Relaxed crystal structures

Sr2CaN6 (C2/m), relaxed in PBE:
{"group": "C2/m", "cell": {"a": 7.251, "b": 3.767, "c": 9.739, "beta": 97.81}, "sites": [["Ca", "2a", 0, 0, 0], ["Sr", "4i", 0.3336, 0, 0.3278], ["N", "4i", 0.7361, 0, 0.1203], ["N", "4i", 0.5992, 0, 0.1856], ["N", "4i", 0.0664, 0, 0.465]]}

Sr3Ca2N10 (C2/m), relaxed in PBE:
{"group": "C2/m", "cell": {"a": 7.234, "b": 3.753, "c": 16.632, "beta": 106.13}, "sites": [["Sr", "2a", 0, 0, 0], ["Ca", "4i", 0.3993, 0, 0.1974], ["Sr", "4i", 0.799, 0, 0.3958], ["N", "4i", 0.7624, 0, 0.0848], ["N", "4i", 0.6389, 0, 0.1247], ["N", "4i", 0.1594, 0, 0.2701], ["N", "4i", 0.036, 0, 0.3098], ["N", "4i", 0.5596, 0, 0.479]]}

SrBeN3 (P4/mbm), relaxed in PBE:
{"group": "P4/mbm", "cell": {"a": 5.639, "c": 8.482}, "sites": [["Sr", "4e", 0, 0, 0.2241], ["Be", "4g", 0.1269, 0.6269, 0], ["N", "4g", 0.3314, 0.8314, 0], ["N", "8k", 0.3176, 0.8176, 0.4315]]}

LiSrN3 (C2/m), relaxed in PBE:
{"group": "C2/m", "cell": {"a": 7.5, "b": 3.686, "c": 9.777, "beta": 96.95}, "sites": [["Sr", "4i", 0.3838, 0, 0.1732], ["Li", "4i", 0.1074, 0, 0.4129], ["N", "4i", 0.0754, 0, 0.0342], ["N", "4i", 0.6935, 0, 0.3125], ["N", "4i", 0.8525, 0, 0.3712]]}
